Relaxed point defects in TeSe (P1)

Each is one defect in a periodic cell, named by the atoms that it adds and removes. Nearby atoms may have rearranged, and its site needn't be the most stable one. Unless it was free, the lattice is the bulk crystal's, which may come from another functional.

One interstitial Ga atom (GaSe24Te24, charge +3), loosely relaxed in r2SCAN+rVV10:
49
Lattice="10.8462 -3.7906 0.0062 -1.976 -11.4612 0.0257 1.9919 3.6527 -10.9935" pbc="T T T"
Te 8.628 -7.83 -10.961
Te 6.461 -4.103 -10.948
Te 10.67 -3.851 -10.927
Te 4.582 -0.03 -10.86
Se 11.319 -6.852 -9.21
Se 4.712 -3.183 -9.179
Se 6.839 0.654 -9.172
Se 9.165 -10.68 -9.127
Se 2.74 -7.018 -9.124
Se 6.961 -6.848 -9.122
Se 8.943 -3.068 -9.11
Se 2.73 0.765 -9.117
Te 0.475 -4.915 -7.358
Te 11.207 -1.15 -7.399
Te 2.756 -8.924 -7.299
Te 4.73 -5.019 -7.302
Te 9.067 -4.989 -7.328
Te 6.781 -1.265 -7.305
Te 2.596 -1.136 -7.329
Te 6.994 -8.76 -7.231
Te 4.764 -7.913 -5.57
Te 0.307 -7.955 -5.493
Te 6.563 -11.638 -5.351
Te 2.241 -3.889 -5.388
Te 10.933 -3.925 -5.426
Te 6.519 -3.916 -5.34
Te 4.364 -0.14 -5.321
Te 8.892 -7.635 -5.238
Se 0.512 -2.646 -3.71
Se 9.4 -10.886 -3.469
Se 0.664 -10.657 -3.483
Se 4.98 -10.678 -3.473
Se 7.141 -6.78 -3.466
Se 4.85 -2.937 -3.502
Se 9.202 -2.934 -3.533
Se 2.625 -6.972 -3.253
Ga 0.528 -6.36 -2.257
Se 4.987 -12.399 -1.778
Se 7.161 -8.487 -1.793
Se 4.925 -4.659 -1.842
Se 9.199 -4.596 -1.825
Se 2.698 -0.89 -1.817
Se 9.23 -12.762 -1.735
Se 2.817 -8.828 -1.682
Se 0.486 -4.061 -1.66
Te 6.648 -3.829 -0.063
Te 2.457 -11.514 0.016
Te -1.912 -11.374 0.016
Te 0.159 -7.911 -0.016

One interstitial Ga atom (GaSe24Te24, charge +1), relaxed in r2SCAN+rVV10:
49
Lattice="10.8462 -3.7906 0.0062 -1.976 -11.4612 0.0257 1.9919 3.6527 -10.9935" pbc="T T T"
Te 2.088 -4.018 -10.966
Te 0.185 -7.778 -10.933
Te 8.676 -7.781 -10.926
Te 4.434 -7.734 -10.945
Te 10.861 -3.943 -10.88
Te 8.885 -0.036 -10.89
Se 6.848 0.659 -9.285
Se 2.651 -6.886 -9.098
Se 6.967 -6.937 -9.079
Se 11.287 -6.938 -9.093
Se 4.678 -3.088 -9.123
Se 9.016 -3.114 -9.11
Se 9.163 -10.683 -9.016
Se 2.325 0.914 -9.026
Te 6.778 -1.147 -7.395
Te 6.917 -8.908 -7.275
Te 2.65 -8.832 -7.344
Te 0.488 -5.037 -7.267
Te 9.037 -4.959 -7.264
Te 4.751 -4.93 -7.27
Te 2.457 -1.028 -7.337
Te 11.034 -1.115 -7.247
Te 4.641 -7.897 -5.504
Te 6.615 -11.58 -5.377
Te 8.846 -7.903 -5.361
Te 6.588 -3.804 -5.441
Te 4.34 -0.097 -5.378
Te -0.003 -7.747 -5.269
Te 2.22 -3.962 -5.274
Te 10.846 -3.87 -5.314
Se 4.872 -2.708 -3.611
Se 0.665 -10.558 -3.454
Se 4.919 -10.566 -3.478
Se 7.16 -7.019 -3.504
Se 0.415 -3.019 -3.526
Se 9.141 -10.651 -3.422
Se 2.755 -6.983 -3.409
Se 9.146 -2.928 -3.445
Se 5.771 -4.504 -2.177
Se 4.987 -12.248 -1.782
Se 0.321 -4.701 -1.845
Se 2.672 -0.772 -1.799
Se 9.24 -12.377 -1.743
Se 2.695 -8.821 -1.736
Se 7.149 -8.592 -1.736
Se 9.306 -4.605 -1.743
Ga 3.691 -5.604 -1.579
Te 2.232 -3.968 -0.22
Te 4.404 -7.739 0.015

One interstitial Ga atom (GaSe24Te24, charge +2, atomic moments summing to 0.6 μB), loosely relaxed in r2SCAN+rVV10:
49
Lattice="10.8462 -3.7906 0.0062 -1.976 -11.4612 0.0257 1.9919 3.6527 -10.9935" pbc="T T T"
Te 4.476 -7.853 -10.962
Te 6.466 -4.098 -10.945
Te 10.661 -3.849 -10.926
Te 4.544 -0.04 -10.872
Se 11.294 -6.867 -9.153
Se 4.709 -3.231 -9.171
Se 6.815 0.668 -9.158
Se 9.191 -10.645 -9.144
Se 2.748 -7.001 -9.112
Se 7.054 -6.944 -9.124
Se 8.944 -3.088 -9.095
Se 2.721 0.753 -9.115
Te 11.222 -1.135 -7.422
Te 7.092 -8.844 -7.295
Te 4.741 -5.104 -7.275
Te 9.065 -5.016 -7.322
Te 0.475 -4.93 -7.329
Te 6.772 -1.259 -7.319
Te 2.594 -1.144 -7.332
Te 2.765 -8.859 -7.231
Te 0.302 -7.946 -5.504
Te 6.579 -11.628 -5.387
Te 4.661 -7.811 -5.418
Te 2.243 -3.884 -5.359
Te 10.933 -3.93 -5.435
Te 8.844 -7.72 -5.331
Te 6.52 -3.941 -5.348
Te 4.363 -0.139 -5.326
Se 0.538 -2.623 -3.703
Se 9.346 -10.861 -3.466
Se 0.678 -10.655 -3.479
Se 5 -10.648 -3.506
Se 7.103 -6.801 -3.499
Se 4.86 -2.953 -3.504
Se 9.2 -2.939 -3.543
Se 2.545 -6.934 -3.248
Ga 0.472 -6.334 -2.223
Se 5.016 -12.373 -1.807
Se 7.157 -8.486 -1.806
Se 4.932 -4.671 -1.836
Se 9.187 -4.594 -1.839
Se 2.74 -0.883 -1.807
Se 9.244 -12.735 -1.744
Se 2.857 -8.788 -1.711
Se 0.446 -4.02 -1.654
Te 6.716 -11.492 -0.019
Te -1.903 -11.401 0.008
Te 0.144 -7.884 -0.018
Te 6.626 -3.816 -0.045
